Relaxed structures from a DFT study of Zn on Si's site in Si (Fd-3m)

They can include metastable forms and reference structures, such as a clean host or a free molecule. Learned potentials proposed many of the starting structures, and made any amorphous part.

A periodic cell (Si255Zn, net moment 2 μB), relaxed in HSE06:
256
Lattice="-10.8781 10.8781 10.8781 10.8781 -10.8781 10.8781 10.8781 10.8781 -10.8781" pbc="T T T"
Si 9.52 9.518 -9.518
Si 10.878 8.159 -8.157
Si 9.517 6.799 -6.799
Si 10.878 5.439 -5.439
Si 8.157 8.156 -5.44
Si 9.518 4.079 -4.079
Si 14.956 4.085 -4.082
Si 6.795 6.797 -4.082
Si 12.237 6.8 -4.08
Si 9.517 9.52 -4.08
Si 6.797 12.237 -4.081
Si 4.08 14.957 -4.08
Si 5.439 2.719 -2.719
Si 10.88 2.718 -2.718
Si 16.322 2.729 -2.724
Si 2.72 5.439 -2.721
Si 8.157 5.439 -2.721
Si 13.596 5.441 -2.719
Si 5.438 8.158 -2.721
Si 10.877 8.159 -2.72
Si 2.719 10.878 -2.721
Si 8.158 10.878 -2.72
Si 5.439 13.598 -2.72
Si 2.719 16.317 -2.72
Si 4.08 1.359 -1.359
Si 9.52 1.358 -1.359
Si 14.964 1.374 -1.367
Si 1.362 4.08 -1.36
Si 6.799 4.078 -1.361
Si 12.237 4.081 -1.359
Si 4.079 6.798 -1.361
Si 9.517 6.799 -1.361
Si 14.953 6.8 -1.356
Si 6.798 9.518 -1.361
Si 4.078 12.237 -1.361
Si 1.36 14.957 -1.361
Si 1.36 20.393 -1.356
Si 0.001 0 0.002
Si 5.44 0 0
Si 16.344 0.028 -0.014
Si 2.72 2.72 0
Si 8.159 2.719 0.002
Si 13.599 2.722 -0.002
Si 0.004 5.444 -0.002
Si 5.439 5.439 0
Si 10.877 5.44 0
Si 2.718 8.157 -0.001
Si 8.158 8.159 -0.001
Si -0.001 10.879 0
Si 5.431 10.871 -0.001
Si 2.719 13.598 -0.001
Si 8.141 13.581 0.002
Si 0 16.316 0
Si 4.08 -1.359 1.361
Si 15.015 -1.301 1.356
Si 1.361 1.36 1.36
Si 6.801 1.357 1.362
Si 12.24 1.362 1.357
Si 17.696 1.38 1.359
Si -1.352 4.088 1.361
Si 4.08 4.078 1.36
Si 9.518 4.079 1.36
Si 14.957 4.081 1.36
Si 1.361 6.8 1.36
Si 6.799 6.799 1.359
Si 12.239 6.799 1.359
Si -1.361 9.52 1.36
Si 4.075 9.514 1.359
Si 9.519 9.518 1.357
Si 1.359 12.238 1.359
Si 6.787 12.226 1.359
Si -1.361 14.958 1.36
Si 4.079 14.958 1.357
Si 1.359 17.678 1.359
Si 5.44 -2.719 2.72
Si 2.719 0.001 2.72
Si 8.164 -0.005 2.717
Si 13.591 -0.01 2.711
Si 19.035 -0.001 2.717
Si 0 2.72 2.719
Si 5.44 2.719 2.72
Si 10.878 2.719 2.72
Si 16.316 2.718 2.717
Si -2.72 5.439 2.719
Si 2.719 5.438 2.719
Si 8.158 5.439 2.719
Si 13.597 5.44 2.721
Si -0.002 8.159 2.719
Si 5.438 8.157 2.718
Si 10.882 8.16 2.715
Si -2.721 10.879 2.72
Si 2.718 10.878 2.718
Si 8.157 10.876 2.717
Si 0 13.598 2.719
Si 5.436 13.597 2.717
Si -2.721 16.317 2.72
Si 2.721 16.322 2.715
Si 4.079 -4.077 4.078
Si 9.493 -4.084 4.105
Si 1.36 -1.359 4.08
Si 6.8 -1.36 4.081
Si 12.231 -1.377 4.069
Si 17.674 -1.361 4.077
Si -1.361 1.36 4.08
Si 4.08 1.361 4.081
Si 9.519 1.357 4.078
Si 14.956 1.358 4.077
Si -4.08 4.079 4.08
Si 1.359 4.08 4.08
Si 6.798 4.079 4.08
Si 12.237 4.079 4.079
Si -1.36 6.799 4.08
Si 4.079 6.798 4.078
Si 9.526 6.798 4.071
Si -4.079 9.52 4.081
Si 1.359 9.518 4.078
Si 6.801 9.517 4.074
Si -1.361 12.238 4.08
Si 4.078 12.24 4.074
Si 9.515 12.232 4.082
Si 1.358 14.966 4.071
Si 6.792 14.955 4.082
Si 5.436 -5.436 5.44
Si 10.872 -5.445 5.445
Si 2.719 -2.718 5.439
Si 13.595 -2.722 5.437
Si -0.001 0.001 5.44
Si 5.439 0.001 5.439
Si 10.881 -0.005 5.433
Si 16.313 -0.004 5.436
Si -2.72 2.72 5.44
Si 2.717 2.72 5.44
Si 8.158 2.719 5.439
Si 13.595 2.719 5.439
Si -5.438 5.439 5.44
Si -0.001 5.439 5.44
Si 5.437 5.442 5.441
Si 10.878 5.439 5.439
Si -2.719 8.156 5.44
Si 2.721 8.16 5.437
Si 8.171 8.161 5.426
Si -5.439 10.878 5.44
Si 0.002 10.877 5.441
Si 5.443 10.883 5.43
Si -2.721 13.598 5.439
Si 2.722 13.611 5.426
Si 8.142 -2.721 5.456
Si 9.516 -6.801 6.805
Si 6.787 -4.078 6.81
Si 12.235 -4.082 6.798
Si 4.078 -1.359 6.8
Si 9.517 -1.36 6.797
Si 14.954 -1.363 6.798
Si 1.358 1.362 6.802
Si 6.797 1.362 6.8
Si 12.236 1.357 6.796
Si -1.359 4.081 6.802
Si 4.078 4.082 6.801
Si 9.517 4.079 6.799
Si -4.077 6.797 6.802
Si 1.362 6.801 6.797
Si 6.818 6.8 6.78
Si 12.239 6.799 6.799
Si -6.798 9.518 6.8
Si -1.358 9.518 6.802
Si 4.085 9.525 6.785
Si 9.523 9.517 6.797
Si -4.078 12.237 6.8
Si 6.8 12.24 6.797
Si 1.36 12.258 6.779
Si -6.799 14.956 6.797
Si 5.465 8.173 8.132
Si 2.733 10.906 8.131
Si 10.88 -8.159 8.161
Si 8.158 -5.436 8.161
Si 5.432 -2.718 8.166
Si 10.878 -2.719 8.157
Si 2.719 0.001 8.159
Si 8.158 0.001 8.159
Si 0.002 2.725 8.164
Si 5.435 2.722 8.163
Si 10.878 2.719 8.158
Si -2.714 5.442 8.164
Si 2.713 5.448 8.169
Si 8.156 5.442 8.16
Si -5.438 8.158 8.159
Si 0.009 8.153 8.17
Si 10.879 8.157 8.159
Si -8.158 10.871 8.166
Si -2.717 10.875 8.163
Si 8.167 10.883 8.154
Si 9.523 -9.516 9.52
Si 6.801 -6.793 9.52
Si 9.519 -4.077 9.518
Si 1.359 -1.358 9.518
Si 6.798 -1.359 9.519
Si 12.237 -1.359 9.517
Si -1.362 1.361 9.519
Si 4.076 1.361 9.522
Si 9.517 1.361 9.517
Si -4.078 4.078 9.519
Si 1.352 4.089 9.535
Si 6.796 4.082 9.519
Si -6.798 6.798 9.518
Si -1.35 6.792 9.535
Si 4.137 6.801 9.46
Si 9.52 6.798 9.519
Si -4.078 9.515 9.522
Si 6.812 9.525 9.512
Si 1.364 9.578 9.46
Si 8.172 -8.145 10.876
Si 5.438 -5.437 10.88
Si 2.718 -2.718 10.88
Si 8.158 -2.718 10.878
Si -0.001 0.001 10.877
Si 5.439 0.001 10.879
Si 2.717 2.721 10.881
Si 8.157 2.72 10.881
Si -5.438 5.439 10.877
Si -0.024 5.415 10.915
Si 5.428 5.448 10.885
Zn 2.666 8.107 10.931
Si -8.158 8.157 10.88
Si -2.718 8.156 10.881
Si 8.161 8.16 10.877
Si 0.009 10.868 10.884
Si 6.799 -4.078 12.238
Si 4.079 -1.358 12.239
Si 1.357 1.361 12.241
Si 6.795 1.362 12.24
Si -1.386 4.054 12.243
Si 4.062 4.089 12.245
Si -4.079 6.797 12.24
Si 6.8 6.801 12.236
Si -1.35 9.502 12.245
Si 1.32 6.758 12.277
Si 5.439 -2.719 13.599
Si 2.72 0.001 13.598
Si -0.007 2.713 13.604
Si 5.433 2.725 13.595
Si -2.726 5.433 13.604
Si 2.682 5.415 13.622
Si -0.024 8.122 13.621
Si 5.428 8.153 13.589
Si 4.062 6.792 14.947
Si 4.08 -4.079 14.959
Si 1.362 -1.36 14.957
Si 4.079 1.361 14.959
Si 1.354 4.053 14.983
Si 6.795 4.081 14.956
Si 2.72 -2.719 16.318
Si 0.002 -0.002 16.318
Si -2.72 2.72 16.317
Si 2.717 2.703 16.334
Si 5.433 5.442 16.311
Si 1.36 1.348 17.689

A periodic cell (Si255Zn, charge -1, net moment 1 μB), relaxed in HSE06:
256
Lattice="-10.8781 10.8781 10.8781 10.8781 -10.8781 10.8781 10.8781 10.8781 -10.8781" pbc="T T T"
Si 9.516 9.52 -9.516
Si 10.877 8.159 -8.159
Si 8.158 10.882 -8.154
Si 9.519 6.8 -6.796
Si 6.82 9.515 -6.777
Si 10.879 5.44 -5.44
Si 16.316 5.438 -5.437
Si 8.174 8.161 -5.423
Si 5.442 10.88 -5.44
Si 4.079 4.079 -4.081
Si 9.518 4.08 -4.079
Si 14.958 4.077 -4.079
Si 6.798 6.798 -4.081
Si 12.24 6.797 -4.078
Si 9.529 9.517 -4.068
Si 6.798 12.238 -4.078
Si 4.078 14.959 -4.077
Si 5.438 2.721 -2.72
Si 16.311 2.713 -2.714
Si 8.156 5.44 -2.72
Si 13.597 5.435 -2.718
Si 5.438 8.159 -2.723
Si 10.885 8.157 -2.712
Si 8.159 10.877 -2.718
Si 5.44 13.599 -2.718
Si 2.72 16.319 -2.718
Si 4.081 1.358 -1.359
Si 9.518 1.359 -1.356
Si 1.362 4.08 -1.361
Si 6.796 4.081 -1.359
Si 12.238 4.073 -1.359
Si 17.676 4.077 -1.36
Si 4.078 6.8 -1.362
Si 9.519 6.796 -1.359
Si 14.955 6.796 -1.358
Si 6.797 9.516 -1.361
Si 4.078 12.237 -1.362
Si 9.516 12.237 -1.359
Si 1.359 20.393 -1.356
Si -0.001 -0.001 0.001
Si 5.443 -0.001 0
Si 16.335 0.02 0.027
Si 2.72 2.719 0
Si 8.156 2.721 -0.003
Si 13.599 2.71 -0.002
Si 0.007 5.446 -0.001
Si 5.437 5.441 -0.001
Si 10.878 5.434 0
Si 16.316 5.435 0.001
Si 2.718 8.159 -0.001
Si 8.158 8.157 0
Si 13.596 8.157 0.001
Si 0 10.878 -0.001
Si 5.432 10.87 -0.001
Si 2.719 13.597 -0.001
Si 8.142 13.582 0.003
Si 12.249 1.33 1.348
Si 4.082 -1.359 1.361
Si 1.36 1.359 1.359
Si 6.806 1.356 1.361
Si 17.698 1.381 1.357
Si -1.349 4.09 1.359
Si 4.081 4.078 1.36
Si 9.521 4.071 1.361
Si 14.956 4.073 1.359
Si 1.363 6.802 1.36
Si 6.8 6.796 1.36
Si 12.237 6.795 1.36
Si -1.36 9.518 1.359
Si 4.076 9.514 1.36
Si 9.518 9.517 1.359
Si 1.36 12.238 1.359
Si 6.787 12.226 1.359
Si -1.36 14.958 1.36
Si 4.08 14.958 1.358
Si 1.359 17.68 1.356
Si 5.443 -2.72 2.72
Si 16.335 -2.693 2.741
Si 2.72 0 2.72
Si 8.175 -0.012 2.708
Si 13.634 -0.018 2.702
Si 0.002 2.721 2.72
Si 5.443 2.717 2.72
Si 10.889 2.702 2.708
Si 16.32 2.718 2.722
Si -2.719 5.44 2.719
Si 2.721 5.439 2.72
Si 8.16 5.435 2.72
Si 13.597 5.434 2.719
Si 0 8.159 2.72
Si 5.439 8.156 2.72
Si 10.878 8.157 2.719
Si 2.718 10.877 2.72
Si 8.157 10.876 2.72
Si 0 13.599 2.717
Si 5.437 13.596 2.719
Si -2.72 16.319 2.719
Si 2.72 16.324 2.712
Si 4.081 -4.079 4.078
Si 9.517 -4.076 4.081
Si 1.36 -1.36 4.08
Si 6.806 -1.359 4.076
Si 12.248 -1.372 4.05
Si -1.358 1.36 4.08
Si 4.08 1.36 4.08
Si 9.523 1.354 4.074
Si 14.953 1.359 4.079
Si -4.08 4.08 4.08
Si 1.359 4.08 4.079
Si 6.797 4.08 4.084
Si 12.236 4.071 4.076
Si -1.363 6.8 4.079
Si 4.076 6.801 4.082
Si 9.518 6.797 4.079
Si 14.956 6.796 4.078
Si 1.357 9.52 4.081
Si 6.797 9.518 4.079
Si -1.361 12.239 4.077
Si 4.078 12.24 4.078
Si 9.517 12.235 4.08
Si -4.081 14.959 4.079
Si 1.36 14.968 4.068
Si 16.311 -5.434 5.433
Si 2.72 -2.72 5.439
Si 8.155 -2.723 5.442
Si 13.599 -2.722 5.43
Si 0.002 0 5.441
Si 5.443 0 5.437
Si 10.889 -0.012 5.422
Si -2.719 2.721 5.441
Si 2.718 2.719 5.439
Si 8.161 2.717 5.437
Si 13.601 2.721 5.441
Si -5.439 5.44 5.441
Si 0 5.441 5.439
Si 5.434 5.443 5.446
Si 10.878 5.435 5.437
Si -2.736 8.161 5.423
Si 2.717 8.16 5.443
Si 8.159 8.159 5.438
Si -0.005 10.882 5.439
Si 5.437 10.878 5.439
Si 10.878 10.876 5.441
Si -2.721 13.599 5.438
Si 2.717 13.613 5.423
Si 8.157 13.596 5.441
Si 9.518 -6.799 6.8
Si 6.796 -4.079 6.802
Si 12.238 -4.079 6.793
Si 4.081 -1.36 6.798
Si 9.521 -1.359 6.791
Si 14.956 -1.361 6.793
Si 1.359 1.36 6.8
Si 6.797 1.364 6.8
Si 12.236 1.356 6.791
Si -1.36 4.081 6.801
Si 4.07 4.083 6.803
Si 9.513 4.08 6.8
Si -4.078 6.798 6.799
Si 1.345 6.81 6.801
Si 6.796 6.807 6.802
Si 12.237 6.796 6.798
Si -6.798 9.516 6.8
Si -1.382 9.515 6.777
Si 4.068 9.532 6.801
Si 9.518 9.518 6.8
Si -4.081 12.238 6.799
Si 6.797 12.237 6.8
Si 1.362 12.259 6.778
Si -0.022 8.185 8.14
Si 2.692 10.898 8.14
Si 10.879 -8.16 8.16
Si 8.156 -5.44 8.16
Si 13.597 -5.438 8.155
Si 5.436 -2.721 8.161
Si 10.878 -2.72 8.154
Si 2.721 0.001 8.159
Si 8.16 0 8.155
Si 13.597 -0.001 8.154
Si 0 2.72 8.161
Si 5.434 2.727 8.163
Si 10.877 2.717 8.155
Si -2.714 5.444 8.164
Si 2.7 5.447 8.167
Si 8.151 5.443 8.163
Si -5.436 8.159 8.16
Si 5.433 8.178 8.165
Si 10.877 8.156 8.158
Si -8.158 10.87 8.166
Si -2.719 10.88 8.156
Si 8.158 10.878 8.161
Si -0.003 13.596 8.156
Si 9.519 -9.516 9.52
Si 9.519 -4.079 9.516
Si 1.363 -1.359 9.522
Si 6.799 -1.36 9.516
Si 12.237 -1.359 9.515
Si 4.076 1.362 9.521
Si 9.518 1.36 9.517
Si -4.078 4.079 9.518
Si 1.345 4.082 9.531
Si 6.795 4.083 9.527
Si 12.237 4.078 9.516
Si -6.797 6.8 9.52
Si -1.345 6.799 9.52
Si 4.113 6.768 9.485
Si 9.516 6.801 9.521
Si -4.074 9.517 9.519
Si 1.367 9.509 9.46
Si 6.797 9.532 9.53
Si 4.078 12.222 9.519
Si 0.017 10.86 10.841
Si 8.174 -8.143 10.881
Si 8.158 -2.72 10.877
Si 0 0.001 10.879
Si 5.439 0.001 10.876
Si 2.717 2.723 10.88
Si 8.159 2.719 10.879
Si -5.436 5.44 10.879
Si -0.021 5.421 10.906
Si 5.431 5.447 10.898
Si 10.877 5.439 10.876
Si -8.157 8.159 10.879
Si -2.711 8.157 10.877
Zn 2.663 8.213 10.934
Si 8.155 8.16 10.88
Si 6.797 -4.081 12.236
Si 4.076 -1.359 12.234
Si 1.357 1.362 12.24
Si 6.797 1.36 12.238
Si -1.382 4.058 12.235
Si 1.366 6.743 12.231
Si -4.074 6.8 12.237
Si -1.331 9.506 12.227
Si 4.137 9.509 12.23
Si 4.067 4.082 12.252
Si 6.796 6.81 12.252
Si 5.432 -2.721 13.59
Si 2.718 0.001 13.597
Si 8.156 0 13.595
Si -0.005 2.719 13.602
Si 5.436 2.72 13.597
Si -2.72 5.436 13.6
Si 2.691 5.421 13.618
Si 0.015 8.121 13.582
Si 6.787 -1.361 14.946
Si 4.078 6.799 14.943
Si 1.36 -1.361 14.957
Si 4.078 1.359 14.96
Si -4.081 4.079 14.958
Si 1.362 4.058 14.98
Si 2.719 -2.721 16.317
Si 5.437 -0.001 16.316
Si 2.717 2.704 16.333
Si -0.003 5.436 16.317
Si 1.36 1.348 17.688

A periodic cell (Si255Zn, charge -2), relaxed in HSE06:
256
Lattice="-10.8781 10.8781 10.8781 10.8781 -10.8781 10.8781 10.8781 10.8781 -10.8781" pbc="T T T"
Si 9.518 9.519 -9.52
Si 10.884 8.165 -8.158
Si 8.158 10.878 -8.158
Si 9.526 6.807 -6.799
Si 6.798 9.517 -6.799
Si 5.441 5.435 -5.436
Si 10.879 5.442 -5.436
Si 8.161 8.16 -5.436
Si 4.069 4.09 -4.069
Si 9.517 4.079 -4.079
Si 6.798 6.798 -4.079
Si 12.237 6.8 -4.074
Si 4.078 9.517 -4.079
Si 9.519 9.518 -4.074
Si 6.79 12.237 -4.087
Si 4.079 14.962 -4.08
Si 5.441 2.722 -2.724
Si 10.879 2.722 -2.716
Si 2.724 5.45 -2.709
Si 8.161 5.442 -2.716
Si 13.602 5.428 -2.73
Si 5.441 8.16 -2.716
Si 10.887 8.168 -2.708
Si 2.719 10.878 -2.719
Si 8.148 10.883 -2.73
Si 5.437 13.6 -2.722
Si 2.714 16.307 -2.709
Si 9.526 1.359 -1.351
Si 14.956 1.362 -1.359
Si 6.798 4.079 -1.36
Si 12.237 4.084 -1.358
Si 4.078 6.807 -1.351
Si 9.521 6.802 -1.356
Si 14.947 6.789 -1.37
Si 1.358 9.519 -1.359
Si 6.803 9.518 -1.358
Si 4.081 12.237 -1.359
Si 9.508 12.228 -1.37
Si 1.36 14.949 -1.351
Si 10.884 0 0.006
Si 16.311 0 0.006
Si 2.721 2.719 -0.004
Si 8.161 2.722 0.002
Si 13.599 2.724 0.001
Si 0.001 5.436 -0.002
Si 5.441 5.442 0.002
Si 10.887 5.45 0.009
Si 2.719 8.164 0.006
Si 8.169 8.168 0.01
Si 5.443 10.88 0.001
Si 2.719 13.592 0.006
Si -0.003 16.314 0.002
Si 4.076 -1.357 1.357
Si 9.518 -1.361 1.361
Si 14.954 -1.363 1.363
Si 1.362 1.357 1.357
Si 6.798 1.359 1.358
Si 12.24 1.363 1.363
Si 17.676 1.362 1.361
Si -1.352 4.071 1.361
Si 4.078 4.079 1.358
Si 9.519 4.084 1.36
Si 14.956 4.088 1.361
Si 1.357 6.799 1.361
Si 6.803 6.8 1.36
Si 12.241 6.823 1.364
Si 4.082 9.521 1.363
Si 9.542 9.522 1.364
Si 1.356 12.235 1.363
Si 6.807 12.237 1.361
Si 4.081 14.957 1.361
Si 1.36 17.677 1.358
Si 5.433 -2.714 2.72
Si 2.719 0 2.72
Si 8.158 0 2.72
Si 13.597 0 2.72
Si 0.005 2.714 2.72
Si 5.433 2.714 2.72
Si 10.879 2.724 2.721
Si 16.316 2.724 2.718
Si -2.709 5.428 2.715
Si 2.719 5.439 2.72
Si 8.147 5.428 2.725
Si 13.597 5.453 2.72
Si -0.005 8.16 2.718
Si 5.443 8.16 2.721
Si 2.719 10.878 2.72
Si 8.172 10.878 2.72
Si -0.005 13.597 2.721
Si 5.443 13.597 2.718
Si -2.709 16.328 2.725
Si 2.719 16.317 2.72
Si 10.879 8.16 2.755
Si 4.078 -4.079 4.081
Si 1.362 -1.357 4.082
Si 6.798 -1.359 4.081
Si 12.24 -1.363 4.077
Si -1.36 1.359 4.081
Si 4.076 1.357 4.082
Si 9.518 1.361 4.079
Si 14.954 1.362 4.077
Si -4.081 4.084 4.08
Si 1.36 4.079 4.081
Si 6.79 4.071 4.079
Si 12.238 4.088 4.078
Si -1.365 6.8 4.08
Si 4.08 6.799 4.079
Si 9.507 6.788 4.07
Si 1.356 9.521 4.077
Si 6.807 9.519 4.079
Si -1.369 12.237 4.079
Si 4.082 12.235 4.077
Si -4.069 14.968 4.07
Si 1.358 14.957 4.079
Si 2.721 -2.719 5.444
Si 8.161 -2.722 5.438
Si 13.599 -2.724 5.438
Si 0 0.002 5.444
Si 5.438 -0.002 5.444
Si 10.884 0 5.433
Si 16.311 0 5.433
Si -2.723 2.722 5.438
Si 2.717 2.718 5.444
Si 8.155 2.718 5.442
Si 13.596 2.724 5.438
Si -0.003 5.442 5.438
Si 5.437 5.436 5.442
Si 10.875 5.443 5.442
Si -2.731 8.168 5.43
Si 2.719 8.165 5.433
Si 8.162 8.156 5.442
Si 13.562 8.16 5.438
Si 10.879 10.843 5.438
Si -0.005 10.88 5.438
Si 5.443 10.877 5.438
Si -2.724 13.6 5.442
Si 2.719 13.592 5.434
Si 6.798 -4.079 6.8
Si 12.237 -4.084 6.798
Si 4.078 -1.359 6.807
Si 9.526 -1.359 6.791
Si 1.36 1.359 6.807
Si 6.797 1.36 6.804
Si 12.238 1.361 6.799
Si -1.36 4.079 6.8
Si 4.079 4.078 6.804
Si 9.518 4.08 6.799
Si -4.083 6.802 6.796
Si 1.36 6.807 6.791
Si 6.799 6.799 6.799
Si 12.247 6.788 6.81
Si -1.365 9.518 6.798
Si 4.081 9.519 6.799
Si 9.507 9.528 6.81
Si -4.07 12.228 6.809
Si 1.357 12.237 6.799
Si 6.803 12.238 6.798
Si 4.078 14.949 6.791
Si 8.169 -0.005 8.148
Si 2.714 5.45 8.148
Si -5.449 8.168 8.148
Si 8.161 -5.442 8.156
Si 5.441 -2.722 8.163
Si 10.879 -2.722 8.156
Si 2.719 0 8.173
Si -0.003 2.722 8.163
Si 5.429 2.71 8.17
Si 10.875 2.718 8.162
Si -2.723 5.442 8.156
Si 8.155 5.436 8.162
Si -0.003 8.16 8.156
Si 5.437 8.156 8.162
Si 10.875 8.156 8.155
Si -2.709 10.883 8.169
Si 2.719 10.878 8.159
Si 8.147 10.873 8.17
Si 5.441 13.596 8.156
Si 6.798 -6.798 9.519
Si 12.237 -6.8 9.514
Si 9.517 -4.079 9.519
Si 1.363 -1.356 9.543
Si 6.809 -1.35 9.508
Si 4.075 1.356 9.543
Si 9.513 1.36 9.52
Si -4.079 4.079 9.519
Si 1.369 4.09 9.508
Si 6.795 4.076 9.522
Si -6.799 6.8 9.514
Si -1.36 6.798 9.519
Si 4.079 6.794 9.52
Si 9.518 6.799 9.518
Si -4.081 9.518 9.514
Si 1.36 9.517 9.519
Si 6.79 9.519 9.527
Si -6.8 12.237 9.51
Si 8.161 -8.16 10.876
Si 5.441 -5.435 10.876
Si 2.754 -2.718 10.88
Si 8.154 -2.722 10.876
Si 0.001 0.035 10.88
Si 5.437 -0.035 10.88
Si 10.873 -0.002 10.879
Si -2.716 2.722 10.876
Si 2.684 2.718 10.88
Si 8.147 2.71 10.888
Si -5.441 5.442 10.876
Si -0.003 5.435 10.876
Si 5.429 5.428 10.888
Si -8.161 8.16 10.874
Si -2.723 8.16 10.876
Si 2.717 8.154 10.88
Si 8.155 8.156 10.88
Si -5.441 10.88 10.874
Si 6.809 -4.09 12.248
Si 4.076 -1.357 12.241
Si 9.51 -1.359 12.239
Si 1.362 1.357 12.241
Si 6.774 1.356 12.242
Si -1.371 4.09 12.248
Si 4.075 4.055 12.242
Si 9.513 4.078 12.238
Si -4.088 6.807 12.239
Si 1.36 6.791 12.239
Si 6.797 6.794 12.238
Si 5.437 -2.718 13.563
Zn 2.72 0 13.598
Si 8.144 0 13.598
Si 0.001 2.718 13.563
Si 5.437 2.718 13.633
Si -2.731 5.45 13.593
Si 2.719 5.425 13.598
Si 0 8.154 13.596
Si 5.438 8.154 13.6
Si 4.075 -4.056 14.954
Si 1.362 -1.357 14.955
Si 6.775 -1.356 14.954
Si -1.337 1.356 14.954
Si 4.076 1.357 14.955
Si -4.075 4.078 14.958
Si 1.363 4.055 14.954
Si -1.359 6.794 14.958
Si 4.078 6.791 14.957
Si 5.429 -5.428 16.308
Si 5.437 0.034 16.316
Si -2.709 2.71 16.308
Si 2.754 2.718 16.316
Si -5.437 5.436 16.316
Si 0.009 5.428 16.308
Si 4.075 -1.356 17.654
Si 1.363 1.356 17.654
Si -1.357 4.076 17.674
Si 2.719 0 19.023
Si 0.009 2.71 19.026
Si 1.36 -1.359 20.389
Si -1.359 1.36 20.392
Si 0 -0.002 21.752
